Relaxed crystal structures

Ni2GeSi (P21/c), relaxed in r2SCAN:
{"group": "P2_1/c", "cell": {"a": 6.752, "b": 5.226, "c": 6.626, "beta": 120.39}, "sites": [["Ni", "4e", 0.2347, 0.9889, 0.195], ["Ni", "4e", 0.292, 0.4984, 0.3122], ["Ge", "4e", 0.0841, 0.3122, 0.9135], ["Si", "4e", 0.5824, 0.3169, 0.9206]]}

Ni2SiAs (P21/c), relaxed in r2SCAN:
{"group": "P2_1/c", "cell": {"a": 7.032, "b": 4.973, "c": 6.986, "beta": 120.55}, "sites": [["Ni", "4e", 0.2453, 0.9897, 0.2238], ["Ni", "4e", 0.2727, 0.4986, 0.2816], ["As", "4e", 0.0905, 0.2852, 0.9181], ["Si", "4e", 0.5792, 0.2896, 0.9156]]}

Ni5SiTe2 (I4/mmm), relaxed in r2SCAN:
{"group": "I4/mmm", "cell": {"a": 3.623, "c": 19.697}, "sites": [["Si", "2a", 0, 0, 0], ["Ni", "2b", 0, 0, 0.5], ["Ni", "8g", 0, 0.5, 0.0814], ["Te", "4e", 0, 0, 0.3312]]}

Ni6SiTe2 (I4mm), relaxed in r2SCAN:
{"group": "I4mm", "cell": {"a": 3.697, "c": 18.57}, "sites": [["Si", "2a", 0, 0, 0], ["Ni", "2a", 0, 0, 0.499], ["Ni", "4b", 0, 0.5, 0.0831], ["Ni", "4b", 0, 0.5, 0.9154], ["Te", "2a", 0, 0, 0.3259], ["Te", "2a", 0, 0, 0.6795], ["Ni", "2a", 0, 0, 0.1898]]}

Ni3Ge2Si (P21/c), relaxed in r2SCAN:
{"group": "P2_1/c", "cell": {"a": 10.183, "b": 5.258, "c": 6.672, "beta": 120.48}, "sites": [["Ni", "4e", 0.154, 0.9981, 0.1953], ["Ni", "4e", 0.4804, 0.9977, 0.1902], ["Ni", "4e", 0.807, 0.9872, 0.1889], ["Ge", "4e", 0.0522, 0.3099, 0.9109], ["Si", "4e", 0.3935, 0.3166, 0.9205], ["Ge", "4e", 0.7204, 0.3126, 0.9176]]}

Ni5Ge2Si (I4/mmm), relaxed in r2SCAN:
{"group": "I4/mmm", "cell": {"a": 3.49, "c": 17.327}, "sites": [["Si", "2a", 0, 0, 0], ["Ni", "2b", 0, 0, 0.5], ["Ni", "8g", 0, 0.5, 0.0973], ["Ge", "4e", 0, 0, 0.3097]]}

Ni5Ge2Si3 (P21/c), relaxed in r2SCAN:
{"group": "P2_1/c", "cell": {"a": 16.837, "b": 5.205, "c": 6.597, "beta": 120.53}, "sites": [["Ni", "4e", 0.0941, 0.9968, 0.1945], ["Ni", "4e", 0.2952, 0.9991, 0.1913], ["Ni", "4e", 0.4887, 0.9937, 0.1907], ["Ni", "4e", 0.6807, 0.9912, 0.1881], ["Ni", "4e", 0.8818, 0.9866, 0.1871], ["Ge", "4e", 0.0309, 0.3111, 0.908], ["Si", "4e", 0.2392, 0.317, 0.9167], ["Si", "4e", 0.4372, 0.3193, 0.9229], ["Si", "4e", 0.6315, 0.3197, 0.9236], ["Ge", "4e", 0.8275, 0.3145, 0.9135]]}

Ni5Ge4Si (P21/c), relaxed in r2SCAN:
{"group": "P2_1/c", "cell": {"a": 17.153, "b": 5.269, "c": 6.699, "beta": 120.73}, "sites": [["Ni", "4e", 0.0896, 0.9941, 0.1917], ["Ni", "4e", 0.2943, 0.9978, 0.1954], ["Ni", "4e", 0.4882, 0.9978, 0.1903], ["Ni", "4e", 0.6825, 0.9874, 0.1889], ["Ni", "4e", 0.8868, 0.9947, 0.1918], ["Ge", "4e", 0.0325, 0.3103, 0.9116], ["Ge", "4e", 0.2346, 0.3098, 0.9117], ["Si", "4e", 0.4368, 0.3164, 0.9205], ["Ge", "4e", 0.6312, 0.3125, 0.9175], ["Ge", "4e", 0.8292, 0.3105, 0.9111]]}

Ni3Ge2Si (P21/c), relaxed in PBEsol:
{"group": "P2_1/c", "cell": {"a": 10.18, "b": 5.256, "c": 6.618, "beta": 120.75}, "sites": [["Ni", "4e", 0.1528, 0.9967, 0.1917], ["Ni", "4e", 0.4797, 0.9959, 0.188], ["Ni", "4e", 0.8062, 0.9851, 0.1864], ["Ge", "4e", 0.051, 0.3115, 0.9075], ["Si", "4e", 0.3926, 0.3169, 0.9177], ["Ge", "4e", 0.7198, 0.3139, 0.9157]]}

Ni3Ge2Si (Pmmn), relaxed in r2SCAN:
{"group": "Pmmn", "origin": 2, "cell": {"a": 3.308, "b": 3.155, "c": 14.272}, "sites": [["Si", "2a", 0.25, 0.25, 0.0513], ["Ni", "2a", 0.25, 0.25, 0.8914], ["Ni", "2a", 0.25, 0.25, 0.2114], ["Ge", "2a", 0.25, 0.25, 0.7257], ["Ge", "2a", 0.25, 0.25, 0.3868], ["Ni", "2a", 0.25, 0.25, 0.5531]]}
